Relaxed structures from a DFT study of the reaction N-SiH3* + N → N-SiH2* + NH (hydrogen abstraction by a radical; following N-H* + SiH3(NiPr2) → N-SiH3* + HNiPr2; the grafted Si is bonded to one NH of the surface) on β-Si3N4(0001) with 6.0 NH2 and 6.0 NH per nm²

They can include metastable forms, forms that only their symmetry keeps from distorting, and reference structures, such as a clean host or a free molecule. Many lattices were held, and may come from another functional. Learned potentials proposed many of the starting structures, and made any amorphous part.

A slab (47 H, 69 N and 46 Si atoms), relaxed in r2SCAN+rVV10 with the first 60 atoms held:
162
Lattice="13.1581 0 0 -6.5791 11.3953 0 0 0 22.5" pbc="T T F"
H 10.907 0.976 6
H 6.859 1.361 6
H 1.971 1.461 6
H 4.328 4.775 6
H 0.28 5.159 6
H 8.55 5.26 6
H -2.251 8.573 6
H 6.859 8.958 6
H 1.971 9.058 6
H 4.546 1.866 6.36
H -0.657 2.727 6.36
H 9.269 3.005 6.359
H -2.033 5.664 6.36
H 5.922 6.525 6.36
H 2.689 6.803 6.359
H 4.546 9.463 6.36
H -0.657 10.323 6.36
H -3.89 10.602 6.359
N 8.772 0 7.197
Si 10.487 0.212 7.197
Si 7.731 1.379 7.197
Si 1.52 2.207 7.197
N -0.203 2.392 7.197
N 4.609 2.426 7.197
N 8.752 2.779 7.197
N 2.193 3.798 7.197
Si 3.908 4.011 7.197
Si 1.152 5.177 7.197
Si 8.099 6.006 7.197
N -1.97 6.225 7.197
N 6.376 6.191 7.197
N 2.173 6.577 7.197
N -4.386 7.597 7.197
Si -2.672 7.809 7.197
Si 7.731 8.975 7.197
Si 1.52 9.804 7.197
N -0.203 9.989 7.197
N 4.609 10.023 7.197
N -4.406 10.375 7.197
N 4.386 0 8.649
N 10.985 1.02 8.649
N 1.97 1.372 8.649
N 6.783 1.406 8.649
Si 5.059 1.591 8.649
Si -1.152 2.42 8.649
Si 9.251 3.586 8.649
N -2.193 3.799 8.649
N 4.406 4.818 8.649
N 0.203 5.205 8.649
N 8.549 5.171 8.649
Si -1.52 5.389 8.649
Si 5.427 6.218 8.649
Si 2.672 7.384 8.649
N 4.386 7.597 8.649
N -2.173 8.617 8.649
N 1.97 8.969 8.649
N 6.782 9.003 8.649
Si 5.059 9.188 8.649
Si -1.152 10.017 8.649
Si -3.908 11.183 8.649
Si 10.493 0.201 10.102
Si 7.738 1.39 10.102
Si 1.506 2.208 10.101
N -0.219 2.391 10.094
N 4.619 2.414 10.094
N 8.76 2.791 10.094
N 2.193 3.799 10.13
Si 3.914 3.998 10.101
Si 1.159 5.189 10.101
Si 8.086 6.006 10.101
N -1.962 6.211 10.094
N 6.361 6.191 10.093
N 2.182 6.591 10.094
N -4.386 7.597 10.13
Si -2.665 7.797 10.101
Si 7.739 8.987 10.101
Si 1.504 9.804 10.101
N -0.22 9.989 10.093
N 4.617 10.01 10.094
N -4.4 10.39 10.094
N 2.193 11.394 10.134
N 4.383 0.002 11.644
N 10.99 1.002 11.555
N 1.951 1.376 11.555
N 6.796 1.419 11.557
Si 5.077 1.587 11.555
Si -1.163 2.409 11.556
Si 9.246 3.6 11.556
N -2.193 3.798 11.647
N 4.412 4.803 11.554
N 0.216 5.223 11.556
N 8.531 5.174 11.555
Si -1.505 5.385 11.556
Si 5.418 6.207 11.555
Si 2.67 7.4 11.554
N 4.388 7.598 11.649
N -2.169 8.6 11.554
N 1.948 8.97 11.558
N 6.795 9.017 11.555
Si 5.077 9.185 11.553
Si -1.167 10.008 11.552
Si -3.913 11.199 11.555
N -0.155 2.426 12.934
N 4.564 2.452 12.936
N 8.754 2.722 12.936
N 6.423 6.22 12.936
N -2.019 6.251 12.936
N 2.189 6.516 12.94
N -0.162 10.028 12.93
N 4.562 10.054 12.934
N -4.405 10.322 12.937
Si 10.477 0.234 13.022
Si 7.72 1.364 13.025
Si 1.539 2.21 13.018
Si 3.9 4.023 13.015
Si 1.145 5.159 13.017
Si 8.118 6.007 13.018
Si -2.681 7.825 13.018
Si 7.724 8.96 13.018
Si 1.528 9.812 13.016
N 2.195 3.799 13.178
N -4.386 7.597 13.18
N 2.194 11.393 13.195
H 4.148 1.819 13.621
H 9.512 2.677 13.62
H -0.493 3.108 13.616
H -2.439 5.618 13.619
H 2.976 6.415 13.587
H 6.084 6.902 13.617
H 4.205 9.414 13.638
H -3.644 10.273 13.617
H -0.502 10.704 13.615
H 1.819 7.937 14.335
N 10.921 1.148 14.415
N 6.718 1.292 14.424
N 2.103 1.377 14.421
N 4.337 4.935 14.417
N 0.143 5.098 14.422
N 8.679 5.173 14.422
N -2.237 8.728 14.421
N 1.982 8.938 14.432
N 6.719 8.891 14.425
H 1.797 0.422 14.549
H 11.902 1.363 14.533
H 5.319 5.143 14.547
H -0.529 5.844 14.546
H 6.052 2.036 14.576
H 8.372 4.219 14.554
H -1.255 8.936 14.552
H 6.08 9.66 14.58
H 10.508 0.823 15.28
H 7.183 1.012 15.277
H 2.035 1.906 15.281
H 3.909 4.617 15.277
H 0.638 4.9 15.281
H 8.621 5.705 15.281
H -2.664 8.409 15.281
H 7.214 8.654 15.275
Si 2.34 9.525 15.994
H 3.741 10.023 16.124
H 1.469 10.658 16.415
H 2.169 8.423 16.975

A slab (47 H, 69 N and 46 Si atoms), relaxed in r2SCAN+rVV10 with the first 60 atoms held:
162
Lattice="13.1581 0 0 -6.5791 11.3953 0 0 0 22.5" pbc="T T F"
H 10.907 0.976 6
H 6.859 1.361 6
H 1.971 1.461 6
H 4.328 4.775 6
H 0.28 5.159 6
H 8.55 5.26 6
H -2.251 8.573 6
H 6.859 8.958 6
H 1.971 9.058 6
H 4.546 1.866 6.36
H -0.657 2.727 6.36
H 9.268 3.005 6.359
H -2.033 5.664 6.36
H 5.922 6.525 6.36
H 2.69 6.803 6.359
H 4.546 9.463 6.36
H -0.657 10.323 6.36
H -3.89 10.602 6.359
N 8.772 0 7.197
Si 10.487 0.212 7.197
Si 7.731 1.378 7.197
Si 1.52 2.207 7.197
N -0.203 2.392 7.197
N 4.609 2.426 7.197
N 8.752 2.779 7.197
N 2.193 3.798 7.197
Si 3.908 4.011 7.197
Si 1.152 5.177 7.197
Si 8.099 6.006 7.197
N -1.97 6.225 7.197
N 6.376 6.19 7.197
N 2.173 6.577 7.197
N -4.386 7.597 7.197
Si -2.672 7.809 7.197
Si 7.731 8.975 7.197
Si 1.52 9.804 7.197
N -0.203 9.989 7.197
N 4.609 10.023 7.197
N -4.406 10.375 7.197
N 4.386 0 8.649
N 10.985 1.02 8.649
N 1.97 1.372 8.649
N 6.782 1.406 8.649
Si 5.059 1.591 8.649
Si -1.152 2.42 8.649
Si 9.251 3.586 8.649
N -2.193 3.798 8.649
N 4.406 4.818 8.649
N 0.203 5.205 8.649
N 8.549 5.171 8.649
Si -1.52 5.39 8.649
Si 5.427 6.218 8.649
Si 2.672 7.384 8.649
N 4.386 7.597 8.649
N -2.173 8.617 8.649
N 1.97 8.969 8.649
N 6.782 9.003 8.649
Si 5.059 9.188 8.649
Si -1.152 10.017 8.649
Si -3.908 11.183 8.649
Si 10.493 0.201 10.102
Si 7.738 1.39 10.103
Si 1.505 2.208 10.102
N -0.219 2.392 10.094
N 4.619 2.414 10.095
N 8.76 2.792 10.094
N 2.193 3.799 10.13
Si 3.914 3.998 10.101
Si 1.159 5.189 10.101
Si 8.086 6.007 10.102
N -1.962 6.212 10.094
N 6.361 6.191 10.094
N 2.182 6.59 10.094
N -4.386 7.597 10.129
Si -2.665 7.797 10.102
Si 7.738 8.987 10.101
Si 1.504 9.804 10.101
N -0.22 9.989 10.093
N 4.617 10.01 10.094
N -4.399 10.39 10.094
N 2.193 11.394 10.134
N 4.384 0.003 11.645
N 10.99 1.002 11.556
N 1.951 1.376 11.555
N 6.797 1.419 11.558
Si 5.077 1.588 11.557
Si -1.163 2.409 11.556
Si 9.245 3.6 11.556
N -2.194 3.798 11.647
N 4.411 4.803 11.555
N 0.215 5.222 11.556
N 8.531 5.174 11.555
Si -1.506 5.386 11.556
Si 5.418 6.207 11.555
Si 2.67 7.399 11.553
N 4.388 7.598 11.649
N -2.169 8.601 11.555
N 1.948 8.97 11.557
N 6.795 9.017 11.556
Si 5.077 9.185 11.554
Si -1.166 10.008 11.553
Si -3.913 11.199 11.556
N -0.155 2.426 12.935
N 4.566 2.454 12.939
N 8.754 2.722 12.937
N 6.423 6.22 12.937
N -2.019 6.251 12.936
N 2.19 6.514 12.94
N -0.16 10.027 12.931
N 4.562 10.054 12.934
N -4.405 10.323 12.938
Si 10.478 0.234 13.023
Si 7.721 1.364 13.026
Si 1.539 2.209 13.018
Si 3.9 4.023 13.016
Si 1.144 5.157 13.017
Si 8.118 6.007 13.018
Si -2.681 7.825 13.019
Si 7.724 8.961 13.019
Si 1.529 9.812 13.015
N 2.195 3.798 13.178
N -4.386 7.598 13.181
N 2.194 11.393 13.196
H 4.149 1.82 13.623
H 9.512 2.675 13.62
H -0.492 3.108 13.616
H -2.442 5.618 13.617
H 2.98 6.407 13.582
H 6.087 6.904 13.616
H 4.195 9.413 13.634
H -3.645 10.274 13.619
H -0.501 10.703 13.617
H 1.835 7.928 14.309
N 10.92 1.15 14.415
N 6.721 1.29 14.427
N 2.103 1.378 14.423
N 4.332 4.941 14.417
N 0.142 5.097 14.421
N 8.681 5.174 14.422
N -2.237 8.728 14.422
N 1.991 8.93 14.423
N 6.719 8.89 14.425
H 11.901 1.366 14.532
H 5.313 5.149 14.549
H -0.533 5.841 14.538
H 1.794 0.424 14.555
H 6.056 2.034 14.584
H 8.377 4.219 14.554
H -1.256 8.935 14.555
H 6.076 9.656 14.579
H 10.51 0.821 15.28
H 7.185 1.004 15.278
H 2.036 1.911 15.28
H 3.902 4.623 15.276
H 0.638 4.91 15.282
H 8.628 5.705 15.281
H -2.668 8.411 15.281
H 7.213 8.654 15.276
Si 2.342 9.491 15.995
H 3.714 10.062 16.118
H 1.417 10.562 16.462
H 2.249 8.348 16.938

A slab (47 H, 70 N and 46 Si atoms, net moment 3 μB), relaxed in r2SCAN+rVV10 with the first 60 atoms held:
163
Lattice="13.1581 0 0 -6.5791 11.3953 0 0 0 25" pbc="T T F"
H 10.907 0.976 6
H 6.859 1.361 6
H 1.971 1.461 6
H 4.328 4.775 6
H 0.28 5.159 6
H 8.55 5.26 6
H -2.251 8.573 6
H 6.859 8.958 6
H 1.971 9.058 6
H 4.546 1.866 6.36
H -0.657 2.727 6.36
H 9.268 3.005 6.359
H -2.033 5.664 6.36
H 5.922 6.525 6.36
H 2.69 6.803 6.359
H 4.546 9.463 6.36
H -0.657 10.323 6.36
H -3.89 10.602 6.359
N 8.772 0 7.197
Si 10.487 0.212 7.197
Si 7.731 1.378 7.197
Si 1.52 2.207 7.197
N -0.203 2.392 7.197
N 4.609 2.426 7.197
N 8.752 2.779 7.197
N 2.193 3.798 7.197
Si 3.908 4.011 7.197
Si 1.152 5.177 7.197
Si 8.099 6.006 7.197
N -1.97 6.225 7.197
N 6.376 6.19 7.197
N 2.173 6.577 7.197
N -4.386 7.597 7.197
Si -2.672 7.809 7.197
Si 7.731 8.975 7.197
Si 1.52 9.804 7.197
N -0.203 9.989 7.197
N 4.609 10.023 7.197
N -4.406 10.375 7.197
N 4.386 0 8.649
N 10.985 1.02 8.649
N 1.97 1.372 8.649
N 6.782 1.406 8.649
Si 5.059 1.591 8.649
Si -1.152 2.42 8.649
Si 9.251 3.586 8.649
N -2.193 3.798 8.649
N 4.406 4.818 8.649
N 0.203 5.205 8.649
N 8.549 5.171 8.649
Si -1.52 5.39 8.649
Si 5.427 6.218 8.649
Si 2.672 7.384 8.649
N 4.386 7.597 8.649
N -2.173 8.617 8.649
N 1.97 8.969 8.649
N 6.782 9.003 8.649
Si 5.059 9.188 8.649
Si -1.152 10.017 8.649
Si -3.908 11.183 8.649
Si 10.492 0.201 10.102
Si 7.738 1.39 10.103
Si 1.505 2.208 10.102
N -0.219 2.392 10.094
N 4.619 2.414 10.095
N 8.759 2.792 10.094
N 2.193 3.799 10.133
Si 3.914 3.998 10.102
Si 1.159 5.189 10.102
Si 8.086 6.007 10.102
N -1.962 6.212 10.094
N 6.361 6.19 10.094
N 2.182 6.59 10.095
N -4.386 7.597 10.132
Si -2.665 7.798 10.102
Si 7.739 8.988 10.101
Si 1.504 9.803 10.102
N -0.219 9.988 10.094
N 4.617 10.01 10.095
N -4.4 10.39 10.094
N 2.193 11.394 10.136
N 4.384 0.002 11.644
N 10.99 1.003 11.555
N 1.95 1.376 11.556
N 6.796 1.417 11.558
Si 5.077 1.587 11.556
Si -1.164 2.41 11.554
Si 9.244 3.601 11.556
N -2.195 3.799 11.645
N 4.411 4.802 11.555
N 0.215 5.223 11.556
N 8.531 5.175 11.555
Si -1.506 5.386 11.556
Si 5.419 6.206 11.556
Si 2.671 7.4 11.554
N 4.389 7.599 11.65
N -2.168 8.6 11.556
N 1.95 8.97 11.558
N 6.797 9.017 11.556
Si 5.078 9.186 11.554
Si -1.167 10.008 11.553
Si -3.914 11.2 11.556
N -0.156 2.431 12.933
N 4.564 2.452 12.938
N 8.752 2.723 12.936
N 6.424 6.219 12.937
N -2.019 6.251 12.936
N 2.19 6.516 12.94
N -0.16 10.026 12.93
N 4.564 10.057 12.934
N -4.404 10.322 12.938
Si 10.478 0.236 13.021
Si 7.72 1.364 13.026
Si 1.537 2.21 13.019
Si 3.899 4.022 13.017
Si 1.145 5.159 13.018
Si 8.119 6.007 13.019
Si -2.68 7.825 13.02
Si 7.725 8.96 13.02
Si 1.53 9.812 13.016
N 2.195 3.799 13.182
N -4.385 7.597 13.184
N 2.195 11.394 13.197
H 4.149 1.818 13.623
H 9.509 2.68 13.62
H -0.492 3.119 13.61
H -2.438 5.618 13.619
H 2.978 6.411 13.585
H 6.087 6.902 13.617
H 4.203 9.415 13.636
H -3.644 10.276 13.619
H -0.503 10.699 13.618
H 1.833 7.937 14.333
N 10.916 1.159 14.41
N 6.721 1.29 14.427
N 2.095 1.375 14.425
N 4.336 4.936 14.418
N 0.144 5.1 14.422
N 8.68 5.173 14.424
N -2.236 8.727 14.423
N 1.993 8.94 14.43
N 6.718 8.888 14.424
H 11.894 1.391 14.527
H 5.317 5.144 14.548
H -0.528 5.846 14.546
H 1.785 0.421 14.555
H 6.056 2.033 14.584
H 8.371 4.22 14.559
H -1.255 8.931 14.558
H 6.069 9.648 14.577
H 10.504 0.846 15.279
H 7.186 1.004 15.278
H 2.026 1.905 15.284
H 3.907 4.617 15.277
H 0.637 4.901 15.282
H 8.629 5.707 15.282
H -2.671 8.416 15.281
H 7.205 8.651 15.278
Si 2.391 9.525 15.983
H 3.794 10.027 16.079
H 1.532 10.656 16.433
N 12.95 0.043 16.516
H 2.251 8.419 16.965

A slab (47 H, 70 N and 46 Si atoms, net moment 3 μB), relaxed in r2SCAN+rVV10 with the first 60 atoms held:
163
Lattice="13.1581 0 0 -6.5791 11.3953 0 0 0 25" pbc="T T F"
H 10.907 0.976 6
H 6.859 1.361 6
H 1.971 1.461 6
H 4.328 4.775 6
H 0.28 5.159 6
H 8.55 5.26 6
H -2.251 8.573 6
H 6.859 8.958 6
H 1.971 9.058 6
H 4.546 1.866 6.36
H -0.657 2.727 6.36
H 9.268 3.005 6.359
H -2.033 5.664 6.36
H 5.922 6.525 6.36
H 2.69 6.803 6.359
H 4.546 9.463 6.36
H -0.657 10.323 6.36
H -3.89 10.602 6.359
N 8.772 0 7.197
Si 10.487 0.212 7.197
Si 7.731 1.378 7.197
Si 1.52 2.207 7.197
N -0.203 2.392 7.197
N 4.609 2.426 7.197
N 8.752 2.779 7.197
N 2.193 3.798 7.197
Si 3.908 4.011 7.197
Si 1.152 5.177 7.197
Si 8.099 6.006 7.197
N -1.97 6.225 7.197
N 6.376 6.19 7.197
N 2.173 6.577 7.197
N -4.386 7.597 7.197
Si -2.672 7.809 7.197
Si 7.731 8.975 7.197
Si 1.52 9.804 7.197
N -0.203 9.989 7.197
N 4.609 10.023 7.197
N -4.406 10.375 7.197
N 4.386 0 8.649
N 10.985 1.02 8.649
N 1.97 1.372 8.649
N 6.782 1.406 8.649
Si 5.059 1.591 8.649
Si -1.152 2.42 8.649
Si 9.251 3.586 8.649
N -2.193 3.798 8.649
N 4.406 4.818 8.649
N 0.203 5.205 8.649
N 8.549 5.171 8.649
Si -1.52 5.39 8.649
Si 5.427 6.218 8.649
Si 2.672 7.384 8.649
N 4.386 7.597 8.649
N -2.173 8.617 8.649
N 1.97 8.969 8.649
N 6.782 9.003 8.649
Si 5.059 9.188 8.649
Si -1.152 10.017 8.649
Si -3.908 11.183 8.649
Si 10.491 0.201 10.102
Si 7.737 1.39 10.103
Si 1.505 2.208 10.103
N -0.22 2.391 10.095
N 4.618 2.414 10.095
N 8.759 2.792 10.094
N 2.192 3.799 10.131
Si 3.914 3.999 10.102
Si 1.159 5.189 10.103
Si 8.086 6.007 10.102
N -1.961 6.211 10.095
N 6.361 6.19 10.094
N 2.183 6.591 10.096
N -4.385 7.597 10.129
Si -2.664 7.797 10.102
Si 7.74 8.987 10.1
Si 1.504 9.803 10.101
N -0.219 9.988 10.094
N 4.617 10.01 10.095
N -4.4 10.39 10.094
N 2.192 11.393 10.134
N 4.383 0.002 11.642
N 10.986 1.004 11.555
N 1.951 1.378 11.556
N 6.795 1.42 11.556
Si 5.075 1.587 11.556
Si -1.164 2.408 11.557
Si 9.246 3.602 11.554
N -2.194 3.798 11.646
N 4.411 4.802 11.556
N 0.217 5.223 11.557
N 8.532 5.175 11.554
Si -1.505 5.385 11.557
Si 5.42 6.206 11.556
Si 2.672 7.399 11.556
N -2.168 8.599 11.555
N 1.95 8.97 11.56
N 6.798 9.012 11.553
Si 5.08 9.185 11.552
Si -1.169 10.007 11.552
Si -3.915 11.2 11.556
N 4.389 7.599 11.651
N -0.159 2.418 12.937
N 4.563 2.45 12.939
N 8.749 2.727 12.935
N 6.425 6.219 12.937
N -2.016 6.251 12.936
N 2.191 6.518 12.947
N -0.162 10.027 12.929
N 4.572 10.062 12.93
N -4.408 10.323 12.935
Si 10.477 0.236 13.022
Si 7.718 1.368 13.024
Si 1.535 2.206 13.023
Si 3.898 4.02 13.016
Si 1.144 5.158 13.021
Si 8.12 6.006 13.019
Si -2.678 7.825 13.021
Si 7.729 8.958 13.015
Si 1.527 9.821 13.009
N 8.773 0.003 13.188
N 2.194 3.798 13.178
N -4.383 7.596 13.18
H 4.145 1.817 13.622
H 9.503 2.693 13.622
H -0.504 3.086 13.628
H -2.43 5.619 13.623
H 2.988 6.395 13.58
H 6.087 6.899 13.619
H -3.659 10.294 13.629
H -0.508 10.694 13.621
H 4.269 9.428 13.663
H 1.869 7.934 14.314
N 10.904 1.138 14.427
N 6.723 1.29 14.427
N 2.097 1.378 14.43
N 4.333 4.938 14.416
N 0.143 5.097 14.425
N 8.68 5.174 14.425
N -2.235 8.726 14.425
N 1.959 8.945 14.442
N 6.72 8.889 14.421
H 5.314 5.146 14.547
H 1.749 0.441 14.585
H 11.874 1.343 14.62
H 6.052 2.027 14.59
H 8.359 4.226 14.568
H -0.523 5.846 14.557
H -1.254 8.921 14.572
H 6.122 9.692 14.57
H 10.386 0.918 15.268
H 7.182 0.99 15.276
H 2.023 1.923 15.281
H 3.903 4.62 15.276
H 0.634 4.882 15.283
H 8.634 5.713 15.28
H -2.685 8.428 15.281
H 7.231 8.678 15.27
Si 2.469 9.512 15.965
H 1.808 10.798 16.34
H 5.027 10.498 16.47
N 5.916 11.045 16.604
H 2.179 8.483 17.004

A slab (46 H, 69 N and 46 Si atoms, net moment 1 μB), relaxed in r2SCAN+rVV10 with the first 60 atoms held:
161
Lattice="13.1581 0 0 -6.5791 11.3953 0 0 0 25" pbc="T T F"
H 10.907 0.976 6
H 6.859 1.361 6
H 1.971 1.461 6
H 4.328 4.775 6
H 0.28 5.159 6
H 8.55 5.26 6
H -2.251 8.573 6
H 6.859 8.958 6
H 1.971 9.058 6
H 4.546 1.866 6.36
H -0.657 2.727 6.36
H 9.269 3.005 6.359
H -2.033 5.664 6.36
H 5.922 6.525 6.36
H 2.689 6.803 6.359
H 4.546 9.463 6.36
H -0.657 10.323 6.36
H -3.89 10.602 6.359
N 8.772 0 7.197
Si 10.487 0.212 7.197
Si 7.731 1.379 7.197
Si 1.52 2.207 7.197
N -0.203 2.392 7.197
N 4.609 2.426 7.197
N 8.752 2.779 7.197
N 2.193 3.798 7.197
Si 3.908 4.011 7.197
Si 1.152 5.177 7.197
Si 8.099 6.006 7.197
N -1.97 6.225 7.197
N 6.376 6.191 7.197
N 2.173 6.577 7.197
N -4.386 7.597 7.197
Si -2.672 7.809 7.197
Si 7.731 8.975 7.197
Si 1.52 9.804 7.197
N -0.203 9.989 7.197
N 4.609 10.023 7.197
N -4.406 10.375 7.197
N 4.386 0 8.649
N 10.985 1.02 8.649
N 1.97 1.372 8.649
N 6.783 1.406 8.649
Si 5.059 1.591 8.649
Si -1.152 2.42 8.649
Si 9.251 3.586 8.649
N -2.193 3.799 8.649
N 4.406 4.818 8.649
N 0.203 5.205 8.649
N 8.549 5.171 8.649
Si -1.52 5.389 8.649
Si 5.427 6.218 8.649
Si 2.672 7.384 8.649
N 4.386 7.597 8.649
N -2.173 8.617 8.649
N 1.97 8.969 8.649
N 6.782 9.003 8.649
Si 5.059 9.188 8.649
Si -1.152 10.017 8.649
Si -3.908 11.183 8.649
Si 10.493 0.201 10.102
Si 7.738 1.39 10.103
Si 1.505 2.208 10.101
N -0.219 2.391 10.094
N 4.619 2.414 10.095
N 8.76 2.792 10.094
N 2.193 3.799 10.132
Si 3.914 3.998 10.101
Si 1.159 5.188 10.101
Si 8.086 6.006 10.102
N -1.962 6.212 10.094
N 6.361 6.19 10.093
N 2.182 6.59 10.094
N -4.386 7.597 10.131
Si -2.665 7.797 10.102
Si 7.739 8.987 10.101
Si 1.505 9.804 10.099
N -0.219 9.988 10.093
N 4.617 10.01 10.095
N -4.399 10.39 10.094
N 2.193 11.394 10.134
N 4.385 0.002 11.644
N 10.99 1.001 11.556
N 1.951 1.377 11.555
N 6.797 1.418 11.558
Si 5.078 1.587 11.557
Si -1.163 2.408 11.556
Si 9.245 3.601 11.557
N -2.194 3.798 11.646
N 4.411 4.802 11.555
N 0.215 5.222 11.556
N 8.531 5.175 11.555
Si -1.506 5.385 11.556
Si 5.419 6.206 11.555
Si 2.672 7.399 11.552
N 4.389 7.597 11.648
N -2.168 8.6 11.555
N 1.951 8.97 11.554
N 6.796 9.018 11.556
Si 5.078 9.185 11.555
Si -1.167 10.007 11.552
Si -3.913 11.2 11.555
N -0.155 2.427 12.934
N 4.566 2.453 12.938
N 8.752 2.724 12.937
N 6.424 6.22 12.936
N -2.018 6.251 12.936
N 2.188 6.516 12.939
N -0.159 10.024 12.93
N 4.56 10.053 12.934
N -4.404 10.323 12.937
Si 10.478 0.234 13.023
Si 7.72 1.365 13.027
Si 1.539 2.21 13.018
Si 3.901 4.023 13.017
Si 1.145 5.158 13.017
Si 8.119 6.007 13.019
Si -2.68 7.825 13.02
Si 7.725 8.961 13.019
Si 1.531 9.817 13.006
N 2.196 3.799 13.18
N -4.385 7.598 13.183
N 2.194 11.394 13.192
H 4.152 1.82 13.623
H 9.508 2.679 13.623
H -0.494 3.107 13.616
H -2.439 5.618 13.618
H 2.974 6.417 13.588
H 6.084 6.9 13.617
H 4.213 9.415 13.646
H -3.644 10.275 13.618
H -0.501 10.696 13.619
H 1.777 7.927 14.301
N 10.92 1.147 14.417
N 6.723 1.284 14.428
N 2.102 1.378 14.423
N 4.336 4.938 14.417
N 0.145 5.099 14.422
N 8.68 5.175 14.424
N -2.238 8.728 14.423
N 1.99 8.921 14.417
N 6.721 8.894 14.426
H 11.9 1.365 14.535
H -0.531 5.842 14.546
H 1.795 0.423 14.554
H 6.057 2.024 14.599
H 8.371 4.221 14.561
H 5.316 5.146 14.552
H -1.26 8.939 14.566
H 6.089 9.667 14.586
H 10.507 0.814 15.278
H 7.176 0.97 15.277
H 2.039 1.91 15.281
H 3.9 4.628 15.277
H 0.638 4.9 15.283
H 8.63 5.708 15.282
H -2.678 8.42 15.281
H 7.216 8.649 15.275
Si 2.164 9.473 16.027
H 3.356 10.362 16.185
H 2.345 8.286 16.914

A slab (46 H, 69 N and 46 Si atoms, net moment 1 μB), relaxed in r2SCAN+rVV10 with the first 60 atoms held:
161
Lattice="13.1581 0 0 -6.5791 11.3953 0 0 0 25" pbc="T T F"
H 10.907 0.976 6
H 6.859 1.361 6
H 1.971 1.461 6
H 4.328 4.775 6
H 0.28 5.159 6
H 8.55 5.26 6
H -2.251 8.573 6
H 6.859 8.958 6
H 1.971 9.058 6
H 4.546 1.866 6.36
H -0.657 2.727 6.36
H 9.268 3.005 6.359
H -2.033 5.664 6.36
H 5.922 6.525 6.36
H 2.69 6.803 6.359
H 4.546 9.463 6.36
H -0.657 10.323 6.36
H -3.89 10.602 6.359
N 8.772 0 7.197
Si 10.487 0.212 7.197
Si 7.731 1.378 7.197
Si 1.52 2.207 7.197
N -0.203 2.392 7.197
N 4.609 2.426 7.197
N 8.752 2.779 7.197
N 2.193 3.798 7.197
Si 3.908 4.011 7.197
Si 1.152 5.177 7.197
Si 8.099 6.006 7.197
N -1.97 6.225 7.197
N 6.376 6.19 7.197
N 2.173 6.577 7.197
N -4.386 7.597 7.197
Si -2.672 7.809 7.197
Si 7.731 8.975 7.197
Si 1.52 9.804 7.197
N -0.203 9.989 7.197
N 4.609 10.023 7.197
N -4.406 10.375 7.197
N 4.386 0 8.649
N 10.985 1.02 8.649
N 1.97 1.372 8.649
N 6.782 1.406 8.649
Si 5.059 1.591 8.649
Si -1.152 2.42 8.649
Si 9.251 3.586 8.649
N -2.193 3.798 8.649
N 4.406 4.818 8.649
N 0.203 5.205 8.649
N 8.549 5.171 8.649
Si -1.52 5.39 8.649
Si 5.427 6.218 8.649
Si 2.672 7.384 8.649
N 4.386 7.597 8.649
N -2.173 8.617 8.649
N 1.97 8.969 8.649
N 6.782 9.003 8.649
Si 5.059 9.188 8.649
Si -1.152 10.017 8.649
Si -3.908 11.183 8.649
Si 10.492 0.201 10.102
Si 7.738 1.39 10.103
Si 1.505 2.208 10.102
N -0.22 2.392 10.095
N 4.618 2.414 10.094
N 8.76 2.791 10.094
N 2.192 3.799 10.131
Si 3.914 3.998 10.101
Si 1.159 5.189 10.102
Si 8.086 6.006 10.102
N -1.961 6.212 10.094
N 6.361 6.189 10.094
N 2.183 6.59 10.095
N -4.386 7.596 10.131
Si -2.665 7.797 10.102
Si 7.739 8.987 10.101
Si 1.504 9.803 10.101
N -0.22 9.988 10.093
N 4.617 10.01 10.095
N -4.4 10.39 10.094
N 2.192 11.393 10.134
N 4.382 0.002 11.642
N 10.987 1.003 11.556
N 1.95 1.378 11.556
N 6.796 1.42 11.556
Si 5.077 1.587 11.556
Si -1.164 2.408 11.557
Si 9.245 3.601 11.556
N -2.193 3.798 11.646
N 4.411 4.801 11.555
N 0.216 5.224 11.557
N 8.531 5.174 11.556
Si -1.505 5.386 11.556
Si 5.419 6.205 11.555
Si 2.671 7.399 11.554
N 4.389 7.597 11.648
N -2.17 8.6 11.555
N 1.948 8.969 11.559
N 6.797 9.015 11.555
Si 5.079 9.184 11.552
Si -1.169 10.008 11.551
Si -3.915 11.2 11.555
N -0.158 2.422 12.937
N 4.564 2.451 12.937
N 8.752 2.724 12.937
N 6.424 6.219 12.936
N -2.018 6.252 12.936
N 2.193 6.517 12.944
N -0.164 10.028 12.928
N 4.567 10.056 12.929
N -4.406 10.324 12.938
Si 10.477 0.232 13.023
Si 7.72 1.365 13.025
Si 1.536 2.209 13.02
Si 3.899 4.02 13.016
Si 1.145 5.16 13.019
Si 8.119 6.007 13.02
Si -2.681 7.826 13.02
Si 7.724 8.962 13.02
Si 1.525 9.818 13.011
N 8.772 -0.001 13.186
N 2.194 3.799 13.18
N -4.386 7.598 13.183
H 4.15 1.817 13.622
H 9.507 2.681 13.624
H -0.5 3.097 13.623
H -2.434 5.619 13.621
H 2.986 6.402 13.581
H 6.084 6.9 13.617
H -3.646 10.277 13.619
H -0.507 10.698 13.618
H 4.265 9.424 13.664
H 1.848 7.932 14.318
N 10.913 1.13 14.429
N 6.722 1.287 14.426
N 2.1 1.379 14.424
N 4.336 4.936 14.417
N 0.144 5.1 14.424
N 8.679 5.175 14.425
N -2.237 8.727 14.424
N 1.947 8.941 14.442
N 6.723 8.891 14.429
H 5.317 5.144 14.547
H 1.791 0.425 14.557
H 11.893 1.334 14.571
H 6.059 2.031 14.59
H 8.369 4.222 14.563
H -0.522 5.85 14.551
H -1.255 8.927 14.566
H 6.099 9.665 14.611
H 10.472 0.808 15.282
H 7.186 0.988 15.274
H 2.035 1.911 15.282
H 3.906 4.62 15.276
H 0.642 4.902 15.282
H 8.63 5.71 15.282
H -2.677 8.416 15.28
H 7.217 8.624 15.271
Si 2.461 9.507 15.969
H 1.809 10.804 16.329
H 2.129 8.488 17.008
